Relaxed structures: amorphous Si76Sr24 oxynitride with 55% N

A learned potential made each cell by melting and quenching, and DFT then relaxed it at 0 K.

A cell of the glass, with its volume free (N32O26Si32Sr10), relaxed in r2SCAN+rVV10:
100
Lattice="11.0581 0 0 0 11.0581 0 0 0 11.0581" pbc="T T T"
N 8.027 1.593 0.001
N 2.691 7.844 0.006
O 4.57 1.487 0.22
Si 4.264 8.605 0.238
Si 9.066 0.234 0.319
N 10.711 2.583 0.251
N 8.617 4.403 0.423
Si 3.324 0.465 0.492
Sr 4.804 3.917 0.549
O 8.037 10.075 0.484
O 10.303 6.583 1.189
O 3.203 5.436 1.365
Si 2.751 6.928 1.425
Sr 6.363 0.468 1.694
N 9.905 0.525 1.822
Sr 7.979 8.151 1.807
Si 10.561 2.078 1.94
O 3.966 8.068 1.995
N 11.014 9.18 2.045
N 3.08 0.113 2.098
Si 8.42 4.104 2.105
O 6.687 3.955 2.319
Si 10.95 7.585 2.402
O 1.516 7.049 2.468
O 3.653 2.773 2.667
N 9.4 2.97 2.741
O 5.955 6.548 2.676
Si 2.702 1.503 2.937
Si 10.179 10.33 2.945
N 0.98 2.048 2.957
Sr 1.633 4.524 3.125
N 8.417 5.536 3.07
Si 5.116 7.82 3.342
Si 6.751 5.292 3.379
N 5.983 9.244 3.37
N 8.611 10 3.618
Sr 2.125 9.4 3.698
N 10.264 7.391 3.901
Si 9.608 5.926 4.321
Si 7.126 10.041 4.316
N 11.039 10.906 4.371
O 6.576 0.821 4.462
Si 0.846 1.28 4.549
N 2.606 1.108 4.688
Sr 8.937 1.535 4.672
O 3.315 4.683 4.749
N 10.766 4.778 4.688
N 4.322 7.357 4.71
Sr 4.806 2.911 4.798
N 6.348 4.829 4.912
Si 3.696 6.016 5.499
O 8.52 6.233 5.622
N 0.223 2.223 5.948
Sr 9.693 8.86 5.862
Si 10.593 3.885 6.05
Si 7.613 4.904 6.006
N 7.139 10.031 6.047
Si 3.229 0.436 6.176
Si 6.405 0.5 6.155
O 2.291 6.643 6.222
N 2.823 9.834 6.235
N 8.859 3.612 6.251
N 4.826 0.761 6.614
Sr 5.378 8.432 6.767
O 7.305 1.6 7.151
N 4.32 5.678 7.252
O 2.282 1.102 7.35
Si 0.687 1.415 7.408
O 0.145 4.499 7.443
N 6.903 4.422 7.523
O 10.878 11.042 7.515
Si 8.009 3.092 7.63
Si 2.319 9.246 7.647
Si 2.863 6.468 7.737
N 10.001 6.972 7.919
Si 5.43 4.802 8.312
O 7.167 7.778 8.435
N 3.296 8.073 8.389
Si 11.014 5.761 8.454
O 9.271 9.312 8.707
O 0.524 2.125 8.838
Si 8.838 7.71 8.818
N 1.084 9.197 8.842
N 1.587 6.283 8.863
Si 10.646 10.152 8.91
O 8.835 3.03 9.009
O 4.885 3.492 9.06
Sr 5.607 1.258 9.166
O 5.798 5.796 9.604
Si 1.972 7.815 9.555
O 10.516 5.278 9.939
Si 6.659 7.151 9.939
N 10.45 0.091 10.236
Si 0.471 1.45 10.33
N 8.372 6.99 10.368
O 1.994 1.004 10.739
Si 9.019 2.901 10.673
O 4 10.15 10.849
Si 9.468 5.822 11.034
N 5.765 8.075 10.972

A cell of the glass, with its volume free (N32O26Si32Sr10), relaxed in r2SCAN+rVV10:
100
Lattice="11.0563 0 0 0 11.0563 0 0 0 11.0563" pbc="T T T"
N 10.137 7.873 0.005
N 8.537 0.709 0.156
O 10.801 10.399 0.156
Sr 3.218 5.204 0.325
N 4.285 1.261 0.425
O 10.719 1.921 0.583
Si 0.513 3.271 0.645
O 5.526 6.493 0.603
Si 8.512 7.837 0.579
Sr 5.101 9.015 0.736
N 2.118 2.742 0.968
N 7.686 9.255 0.991
O 8.14 3.109 1.145
Sr 1.157 8.624 1.24
Si 8.061 1.519 1.594
N 6.395 1.109 1.66
O 8.507 6.85 1.886
Si 4.834 1.846 1.973
O 10.825 3.818 2.049
O 2.211 6.609 2.13
N 4.907 3.524 2.249
Sr 6.865 5.205 2.439
Si 2.093 2.257 2.678
O 9.08 1.556 2.876
N 3.497 1.226 2.962
Si 10.447 2.508 3.139
O 3.942 8.332 3.232
O 0 8.625 3.342
N 0.748 1.6 3.391
O 2.411 3.738 3.404
Si 3.997 4.088 3.534
Si 3.013 6.953 3.469
Sr 8.552 8.966 3.521
Sr 10.785 5.916 3.731
N 4.185 5.774 3.925
Si 3.219 0.212 4.284
O 10.034 3.523 4.364
O 1.967 10.239 4.359
Si 4.746 8.82 4.63
Si 0.928 8.921 4.64
O 4.569 10.431 4.566
N 1.886 7.409 4.746
N 6.332 8.446 4.687
N 4.596 3.645 5.118
N 8.505 6.992 5.34
O 3.222 1.303 5.576
Si 4.532 5.328 5.625
Si 4.645 2.115 5.738
Si 6.958 7.433 5.847
O 8.072 3.354 5.956
Si 9.734 3.688 5.993
O 3.95 8.315 6.021
N 0.054 9.325 6.011
N 5.95 1.271 6.211
N 5.986 6.011 6.236
N 10.411 5.226 6.343
Si 2.688 7.183 6.294
Sr 0.794 0.662 6.508
N 3.23 5.639 6.602
Si 9.235 6.336 6.7
Si 7.081 2.376 6.861
N 10.485 2.673 7.081
O 7.079 8.275 7.417
Si 0.136 8.486 7.438
N 6.045 3.521 7.639
Si 6.48 5.184 7.646
N 1.632 7.578 7.556
Sr 5.192 10.226 7.653
O 8.076 1.529 7.822
O 8.076 5.595 7.775
O 2.715 10.798 7.776
N 9.729 7.576 7.884
Sr 1.512 4.462 7.998
Si 9.558 2.063 8.355
Si 8.225 8.208 8.63
N 0.604 9.267 9.01
N 10.503 0.922 9.065
Si 5.208 3.558 9.188
N 5.59 5.352 9.163
Si 1.963 7.939 9.228
Si 2.197 10.421 9.235
N 8.757 9.652 9.403
N 3.577 3.17 9.525
O 8.981 3.245 9.52
Sr 9.895 5.699 9.818
N 7.605 7.347 10.025
N 3.018 9.083 9.951
O 2.09 0.733 10.121
O 1.734 6.621 10.08
Si 10.297 9.258 10.112
N 6.176 10.712 10.108
N 6.29 2.649 10.227
O 0.578 4.223 10.442
Si 6.472 6.127 10.39
Si 7.774 3.364 10.618
Si 10.188 0.783 10.666
Si 3.002 1.999 10.678
Si 7.733 10.309 10.687
Si 5.874 1.096 10.925
O 7.586 4.977 10.868

A cell of the glass, with its volume free (N32O26Si32Sr10), relaxed in r2SCAN+rVV10:
100
Lattice="11.0475 0 0 0 11.0475 0 0 0 11.0475" pbc="T T T"
Si 6.631 2.066 0.119
Si 3.137 8.545 0.061
Si 6.538 8.912 0.328
Sr 9.856 8.674 0.371
N 4.768 9.008 0.383
N 1.782 1.781 0.503
O 9.46 5.058 0.618
O 5.407 5.671 0.597
N 2.254 7.069 0.629
O 7.087 7.363 0.584
O 2.394 9.924 0.637
Si 1.364 0.16 0.914
Si 4.992 4.129 0.936
N 3.317 4.246 0.948
Sr 9.982 2.045 1.121
Si 2.087 3.151 1.399
Si 2.52 5.671 1.67
N 6.843 1.597 1.846
N 1.15 4.576 1.854
N 6.604 9.718 1.887
N 9.078 10.999 1.932
Si 4.875 9.717 1.968
Si 9.573 5.292 2.233
O 5.676 3.961 2.434
Si 7.503 0.063 2.487
O 10.594 6.554 2.468
O 4.408 0.082 2.569
N 0.77 0.225 2.582
O 4.12 8.631 2.913
O 10.255 8.883 2.911
Si 10.288 10.509 2.964
O 1.771 2.65 3.137
Si 6.28 2.612 3.145
N 10.077 3.766 3.08
N 8.165 5.412 3.119
N 3.33 6.091 3.094
Sr 6.12 6.649 3.072
Si 0.681 4.068 3.44
O 1.5 8.136 3.545
Si 3.029 7.636 3.62
Si 10.979 7.622 3.694
Si 1.509 1.118 3.869
Si 8.693 4.156 4.113
Si 4.439 0.42 4.2
N 5.07 2.02 4.216
N 7.372 0.082 4.251
N 7.616 2.857 4.255
O 10.154 10.85 4.509
N 2.83 0.459 4.649
N 0.931 4.771 4.894
O 3.493 7.783 5.215
N 6.401 8.204 5.202
Si 7.589 1.484 5.345
N 10.632 7.216 5.28
N 0.847 1.578 5.428
Si 6.804 9.893 5.356
N 5.052 10.333 5.356
O 9.269 4.688 5.601
Sr 3.296 5.101 5.649
Si 10.75 5.583 5.714
Si 10.535 0.667 5.817
Si 4.82 8.635 5.795
Si 5.134 2.646 5.895
O 5.536 4.23 6.017
Si 2.454 1.209 6.206
N 9.038 1.431 6.292
N 6.42 1.752 6.57
N 3.607 2.389 6.641
N 7.566 10.1 6.92
N 10.552 10.609 7.121
Sr 1.027 8.666 7.16
Si 8.907 11.024 7.315
O 2.337 0.144 7.438
Sr 7.663 3.758 7.373
O 11.023 5.533 7.363
N 4.729 8.535 7.466
Sr 7.275 7.762 7.66
Sr 4.931 0.099 7.9
O 3.619 5.949 7.934
O 1.128 3.223 8.357
Si 4.135 7.369 8.505
Si 0.304 4.553 8.627
O 8.896 0.417 8.948
Sr 0.587 0.954 8.964
Sr 3.441 3.76 9.096
O 9.892 4.108 9.29
O 5.503 7.077 9.458
N 2.826 8.022 9.462
N 7.544 5.412 9.636
O 1.293 5.411 9.653
O 0.17 7.784 9.685
Si 7.64 10.838 9.736
Si 1.504 6.989 10.078
N 7.617 9.244 10.089
N 6.428 0.729 10.182
Si 8.681 4.444 10.37
Si 6.43 6.27 10.535
O 8.133 2.921 10.795
N 5.408 3.103 10.782
O 0.073 10.854 11.046

A cell of the glass, with its volume free (N32O26Si32Sr10), relaxed in r2SCAN+rVV10:
100
Lattice="11.1879 0 0 0 11.1879 0 0 0 11.1879" pbc="T T T"
N 2.789 0.245 0.009
Si 6.291 0.599 0.042
O 5.376 6.958 0.038
N 9.789 9.318 0.02
N 7.39 4.434 0.071
O 2.896 5.763 0.151
Sr 0.571 1.527 0.621
N 7.508 1.643 0.731
O 7.288 8.55 0.846
Sr 10.012 5.179 1.091
O 3.474 9.118 1.062
Si 11.076 9.292 1.19
N 5.376 0.027 1.316
Si 3.815 0.622 1.314
O 3.787 2.274 1.346
Si 6.303 7.312 1.399
Si 7.222 4.597 1.781
Si 2.558 5.586 1.787
O 11.007 10.859 1.917
O 1.059 5.008 1.968
N 7.112 6.176 2.23
Si 7.593 2.356 2.338
O 3.804 4.655 2.28
N 8.622 3.681 2.354
Si 3.643 8.277 2.415
Si 4.448 3.216 2.489
O 5.311 8.1 2.503
O 2.89 0.27 2.613
N 6.138 3.34 2.59
N 2.736 6.961 2.732
N 11.044 8.502 2.678
Sr 6.845 10.112 2.978
Si 10.903 10.051 3.399
O 7.901 1.217 3.459
O 3.483 9.227 3.785
Si 2.628 10.599 3.93
O 3.905 2.69 3.956
Sr 0.639 6.651 4.128
N 9.455 10.377 4.172
N 0.971 10.659 4.359
Si 8.834 0.735 4.745
O 5.514 0.958 4.904
N 7.786 8.102 4.992
Si 4.019 1.578 5.116
N 3.038 0.26 5.328
Sr 5.025 7.643 5.307
Si 8.621 9.489 5.434
Sr 6.283 3.596 5.463
N 9.7 1.82 5.622
N 7.692 10.938 5.647
Si 1.373 0.475 5.736
O 7.99 5.263 5.976
N 1.318 2.188 6.082
N 10.799 4.532 6.146
Si 6.148 0.131 6.234
Si 7.828 6.962 6.231
O 0.918 8.123 6.246
Si 10.886 2.82 6.3
O 4.733 5.338 6.419
O 3.959 2.424 6.502
O 5.382 9.93 6.519
Si 9.437 5.155 6.91
N 9.579 9.429 6.865
Si 0.14 9.28 7.074
N 0.763 10.893 7.125
N 9.304 6.86 7.173
O 6.538 7.197 7.181
Si 2.526 2.697 7.313
N 6.422 1.323 7.361
Si 4.229 4.78 7.848
N 2.623 4.267 7.888
Sr 1.011 6.214 7.889
Sr 8.793 0.56 7.971
N 10.877 2.293 8.075
Si 9.347 8.243 8.165
O 5.453 3.708 8.393
Si 0.725 0.854 8.455
N 9.281 4.588 8.5
N 2.375 1.497 8.625
Si 6.039 2.173 8.719
N 11.005 8.569 8.688
Sr 5.571 9.016 8.684
Si 10.04 3.291 9.139
O 4.413 5.966 9.053
Sr 7.085 5.738 9.234
N 8.104 8.363 9.297
O 3.466 10.209 9.31
O 7.552 2.408 9.41
N 11.088 0.119 9.694
Si 3.497 0.658 9.683
N 5.167 1.239 9.903
O 3.244 8.021 10.013
Si 11.052 9.662 10.018
O 7.22 10.583 10.435
Si 3.93 6.64 10.476
N 9.859 2.98 10.75
Si 8.151 9.197 10.767
Si 2.762 9.547 10.814
Si 8.106 2.942 10.93
N 1.087 9.205 11.133

A cell of the glass, with its volume free (N32O26Si32Sr10), relaxed in r2SCAN+rVV10:
100
Lattice="11.0383 0 0 0 11.0383 0 0 0 11.0383" pbc="T T T"
N 10.232 2.071 0.044
Si 8.572 1.697 0.232
N 8.392 10.98 0.254
Si 1.638 4.206 0.599
N 0.718 5.638 0.594
Sr 5.518 4.281 0.725
N 6.873 8.706 0.876
N 1.208 0.342 1.01
O 3.146 4.489 1.116
Si 0.257 1.674 1.32
Sr 3.083 6.994 1.415
Si 7.416 10.274 1.45
O 5.956 11.017 1.614
O 1.03 3.084 1.732
O 5.55 6.418 1.711
N 8.068 2.346 1.772
Sr 9.779 6.615 1.956
Si 6.144 7.814 2.164
N 3.665 0.439 2.421
Si 2.097 10.927 2.352
O 2.119 9.256 2.494
O 4.835 8.733 2.603
O 10.38 1.349 2.665
Si 4.885 10.398 2.772
Si 8.788 1.207 2.931
N 8.127 10.654 3.046
Si 7.942 3.528 3.237
O 6.383 3.941 3.221
N 9.048 4.736 3.55
O 7.184 7.671 3.488
O 1.459 0.464 3.858
N 2.737 7.061 3.94
Si 2.252 8.617 4.008
Sr 5.169 2.056 4.104
O 0.545 5.311 4.141
Sr 1.312 2.899 4.176
N 8.35 2.148 4.281
N 5.567 10.578 4.279
N 9.719 7.204 4.647
Si 7.169 10.452 4.589
Si 9.994 5.468 4.693
N 0.713 9.153 4.691
Si 1.927 5.965 4.905
Si 8.048 7.669 4.958
O 3.043 9.743 5.003
Sr 5.17 6.214 5.181
Si 1.59 10.545 5.176
N 2.971 4.729 5.269
O 3.315 2.118 5.548
Si 10.919 8.055 5.601
N 7.983 9.29 5.558
O 7.031 0.611 5.88
Si 8.333 1.589 5.89
O 7.446 6.632 6.006
N 1.072 6.886 6.179
N 9.564 0.399 6.3
Si 3.415 3.524 6.349
O 10.949 2.585 6.353
N 10.133 5.091 6.432
N 1.361 0.189 6.672
Sr 4.784 10.633 6.801
O 5.014 3.598 6.873
O 5.058 8.262 6.87
O 10.162 8.72 6.899
Si 8.96 9.898 6.913
Si 10.962 1.044 6.995
N 8.265 2.873 6.959
Si 9.835 3.574 7.095
Si 0.281 5.976 7.335
O 2.411 3.704 7.64
O 5.038 5.844 7.825
Si 4.825 7.402 8.181
Si 1.875 0.416 8.358
Si 5.398 4.306 8.392
Sr 8.216 6.744 8.496
N 8.585 10.064 8.532
N 0.303 1.146 8.681
N 3.176 1.337 8.726
Si 8.054 3.113 8.711
O 3.29 7.594 8.706
N 9.83 3.496 8.798
N 7.019 4.408 8.944
N 0.014 6.265 8.859
O 2.009 9.942 9.019
Si 2.917 3.01 9.073
O 5.922 7.685 9.424
N 4.378 3.686 9.583
Si 7.633 10.976 9.593
N 7.784 1.745 9.712
Si 11.027 2.585 9.657
N 6.048 10.456 9.689
Si 2.782 8.686 9.799
N 1.522 3.263 10.134
Sr 10.674 9.947 10.344
Si 0.316 6.75 10.428
Si 5.689 9.002 10.464
O 1.494 7.99 10.553
Sr 4.177 0.673 10.921
O 10.005 7.597 10.851
N 4.023 9.046 10.853

A cell of the glass, with its volume free (N32O27Si32Sr11), relaxed in r2SCAN+rVV10:
102
Lattice="11.1262 0 0 0 11.1262 0 0 0 11.1262" pbc="T T T"
N 4.369 8.538 0.022
Si 1.761 3.062 0.822
Si 10.758 5.049 0.907
N 5.591 10.911 0.923
Si 8.248 3.529 1.099
Sr 7.446 6.901 1.084
Sr 2.337 10.901 1.089
O 0.822 9.004 1.242
O 2.529 4.489 1.264
N 0.164 3.467 1.371
Si 5.071 9.42 1.438
O 9.127 4.914 1.466
O 3.231 6.826 1.569
O 9.537 8.067 1.625
O 2.734 2.086 1.671
O 8.873 2.178 1.745
O 6.745 3.787 1.69
N 0.479 6.241 1.716
Si 11.114 7.888 2.031
N 0.154 0.812 2.238
Si 2.111 5.806 2.192
O 6.263 8.644 2.237
Si 10.47 2.257 2.294
Sr 7.965 10.715 2.337
O 3.88 9.718 2.534
O 6.772 5.912 3.196
Si 6.457 4.333 3.374
Si 0.376 0.077 3.71
N 10.035 2.863 3.84
N 0.268 7.875 3.793
Sr 2.786 3.134 3.917
O 4.984 3.946 3.87
N 2.095 5.688 3.861
O 10.148 10.235 3.901
Sr 9.486 5.569 3.972
Si 3.425 9.678 4.117
N 1.902 10.471 4.182
O 7.858 0.939 4.304
O 3.186 8.063 4.282
N 7.563 3.77 4.521
Si 1.768 7.225 4.486
Sr 5.981 7.774 4.525
Si 8.479 2.383 4.619
Si 10.149 8.759 4.606
N 8.629 7.963 4.775
N 0.536 1.127 5.102
N 4.609 10.166 5.233
Si 10.844 2.576 5.315
Si 1.882 0.263 5.688
N 3.139 1.376 5.897
N 0.456 3.903 6.032
N 9.358 2.143 6.157
N 1.548 7.432 6.22
Si 4.478 0.348 6.304
N 10.342 8.911 6.329
Sr 5.747 3.757 6.392
O 9.879 6.134 6.431
Si 9.097 7.656 6.431
Sr 7.939 10.929 6.512
N 5.88 1.166 6.916
N 1.621 10.192 7.045
Si 10.796 4.933 7.108
Si 2.175 6.217 7.139
Si 0.661 8.675 7.196
N 3.659 5.574 7.3
N 7.954 7.846 7.585
Si 9.763 2.384 7.752
Sr 2.34 3.211 7.848
N 9.704 4.048 8.14
N 0.975 5.512 8.118
O 6.153 5.825 8.073
N 3.899 0.192 8.165
O 0.16 1.837 8.209
Si 5.116 1.431 8.426
Si 2.373 10.77 8.445
O 4.595 2.973 8.509
O 4.571 7.904 8.491
O 8.72 1.471 8.612
Si 4.601 6.195 8.585
Si 7.33 6.827 8.7
N 0.303 8.092 8.757
Si 0.66 6.59 9.482
O 6.046 10.063 9.45
Si 9.292 4.624 9.668
O 8.189 5.81 9.652
Si 5.35 8.637 9.736
Si 0.731 1.472 9.772
N 1.439 11.048 9.771
O 5.888 1.414 9.885
O 6.689 7.686 9.965
N 4.391 5.816 10.221
Si 8.848 1.528 10.27
N 1.76 2.686 10.307
N 10.65 5.486 10.382
O 1.978 6.879 10.396
Si 6.426 0.039 10.648
O 10.444 1.264 10.58
N 8.555 3.285 10.563
Sr 10.439 9.668 10.588
N 8.089 0.2 10.907
Sr 4.652 3.423 11.028
Si 3.486 6.972 11.085
